Relaxed structures: Rb5Cl4I

Hydrostatic pressure was applied to Rb5Cl4I. The atoms and the lattice relaxed at each pressure.

Rb5Cl4I (P4/mmm), unstable to distortion according to a learned potential, relaxed in PBE (GPAW):
{"group": "P4/mmm", "cell": {"a": 9.68, "c": 4.209}, "sites": [["Cl", "4l", 0, 0.3044, 0], ["I", "1c", 0.5, 0.5, 0], ["Rb", "1b", 0, 0, 0.5], ["Rb", "4o", 0.1786, 0.5, 0.5]]}

Rb5Cl4I (P4/mmm), at 0.5 GPa, relaxed in PBE (GPAW):
{"group": "P4/mmm", "cell": {"a": 9.536, "c": 4.166}, "sites": [["Cl", "4l", 0, 0.3023, 0], ["I", "1c", 0.5, 0.5, 0], ["Rb", "1b", 0, 0, 0.5], ["Rb", "4o", 0.1795, 0.5, 0.5]]}

Rb5Cl4I (P4/mmm), at 1 GPa, relaxed in PBE (GPAW):
{"group": "P4/mmm", "cell": {"a": 9.417, "c": 4.13}, "sites": [["Cl", "4l", 0, 0.3006, 0], ["I", "1c", 0.5, 0.5, 0], ["Rb", "1b", 0, 0, 0.5], ["Rb", "4o", 0.1802, 0.5, 0.5]]}

Rb5Cl4I (P4/mmm), at 1.5 GPa, relaxed in PBE (GPAW):
{"group": "P4/mmm", "cell": {"a": 9.316, "c": 4.1}, "sites": [["Cl", "4l", 0, 0.2993, 0], ["I", "1c", 0.5, 0.5, 0], ["Rb", "1b", 0, 0, 0.5], ["Rb", "4o", 0.1807, 0.5, 0.5]]}
